Relaxed structures: Fddd Sc2Se3(001) on I-42d CuGaSe2(110)

1 cell of Sc2Se3(001) on 1 of CuGaSe2(110), with [110] along [1-11]; the film is strained by +2.9% and +1.8% in the plane and −1.0% along its normal. The learned potential PET-MAD placed the film on the substrate, for up to three pairs of terminations. DFT then relaxed up to 6 Å on each side of the interface, with the rest of the substrate held and the rest of the film rigid, and the same atoms of each slab alone.

The interface (12 Cu, 12 Ga, 16 Sc and 48 Se atoms), relaxed in r2SCAN+rVV10:
88
Lattice="6.7912 0 0 -2.1829 6.4309 0 0 0 60.48" pbc="T T F"
Se 3.39 2.473 7.781
Se -1.146 5.7 8.123
Ga 3.076 0.388 8.701
Cu 5.298 3.41 8.726
Cu 2.5 3.028 9.923
Ga 6.724 0.004 10.12
Se 0.098 2.423 10.135
Se 2.306 5.522 10.131
Se 3.437 2.401 12.067
Ga -1.067 3.226 12.091
Se -1.071 5.647 12.111
Cu 1.205 6.423 12.076
Cu 0 0 14.069
Se 0.021 2.399 14.085
Ga 2.304 3.215 14.069
Se 2.343 5.639 14.054
Ga 3.396 0 16.047
Cu -1.091 3.215 16.047
Se -1.07 5.615 16.032
Se 3.435 2.424 16.063
Ga 0 0 18.025
Se 0.039 2.424 18.01
Cu 2.304 3.215 18.025
Se 2.326 5.615 18.041
Cu 3.396 0 20.003
Se 3.417 2.399 19.988
Ga -1.091 3.215 20.003
Se -1.052 5.639 20.018
Cu 0 0 21.981
Se 0.021 2.399 21.996
Ga 2.304 3.215 21.981
Se 2.343 5.639 21.966
Se -1.07 5.615 23.944
Ga 3.396 0 23.959
Se 3.435 2.424 23.974
Cu -1.091 3.215 23.959
Se 0.025 2.409 25.924
Cu 2.287 3.213 25.93
Se 2.329 5.613 25.947
Ga 4.608 6.419 25.927
Cu 3.452 0.043 27.913
Se 3.371 2.428 27.924
Ga 5.666 3.179 27.915
Se -0.979 5.602 27.865
Cu 4.564 6.387 29.689
Se 0.016 2.402 29.906
Ga 2.297 3.344 29.913
Se 2.257 5.725 29.933
Sc 5.487 0.823 31.934
Se 3.322 2.475 31.931
Se -1.28 5.722 31.917
Sc 2.007 0.882 33.731
Se -0.224 2.484 33.758
Sc 4.398 4.186 33.785
Se 2.166 5.752 33.797
Se 3.229 2.454 35.585
Se -1.288 5.803 35.642
Sc 5.451 0.934 35.656
Sc 2.074 0.937 37.543
Se -0.169 2.477 37.58
Se 2.131 5.825 37.582
Se 3.193 2.501 39.435
Sc 0.976 4.153 39.392
Se -1.23 5.809 39.437
Sc 5.467 0.936 39.479
Sc 2.075 0.938 41.329
Se -0.104 2.562 41.29
Se 2.067 5.738 41.29
Sc 0.98 4.152 43.236
Se 3.16 2.523 43.274
Se -1.195 5.78 43.276
Se -0.14 2.593 45.13
Sc 4.374 4.152 45.085
Se 2.101 5.716 45.128
Sc 2.068 0.938 45.173
Se 3.224 2.609 46.983
Sc 0.982 4.152 47.022
Se -1.262 5.693 46.983
Sc 4.378 4.151 48.847
Se -0.19 2.617 48.96
Se 2.153 5.689 48.957
Se 3.228 2.518 50.743
Se -1.265 5.788 50.739
Sc 5.466 0.936 50.876
Sc 0.982 4.152 50.899
Sc 4.382 4.151 52.347
Se -0.338 2.647 52.706
Se 2.304 5.654 52.707

The strained slab of Fddd Sc2Se3(001) alone (16 Sc and 24 Se atoms), relaxed in r2SCAN+rVV10:
40
Lattice="6.7912 0 0 -2.1829 6.4309 0 0 0 34.56" pbc="T T F"
Se 3.4 2.439 6.859
Se -1.43 5.857 6.859
Sc 5.472 0.933 7.197
Sc 2.076 0.932 8.666
Sc 4.38 4.148 8.693
Se -0.178 2.556 8.819
Se 2.148 5.74 8.819
Se 3.244 2.464 10.602
Se -1.274 5.833 10.603
Sc 5.472 0.933 10.723
Sc 2.077 0.935 12.539
Se -0.166 2.475 12.576
Se 2.135 5.823 12.578
Se 3.196 2.499 14.431
Sc 0.979 4.151 14.389
Se -1.227 5.806 14.433
Sc 5.471 0.934 14.475
Sc 2.078 0.936 16.325
Se -0.101 2.559 16.286
Se 2.071 5.736 16.286
Sc 0.983 4.15 18.232
Se 3.163 2.52 18.27
Se -1.192 5.777 18.272
Se -0.137 2.591 20.127
Sc 4.377 4.15 20.081
Se 2.105 5.714 20.124
Sc 2.071 0.936 20.17
Se 3.227 2.607 21.979
Sc 0.985 4.149 22.018
Se -1.259 5.691 21.979
Sc 4.381 4.149 23.843
Se -0.187 2.615 23.956
Se 2.156 5.686 23.953
Se 3.231 2.515 25.739
Se -1.262 5.785 25.735
Sc 5.47 0.934 25.872
Sc 0.985 4.15 25.895
Sc 4.385 4.149 27.343
Se -0.334 2.645 27.702
Se 2.307 5.652 27.703
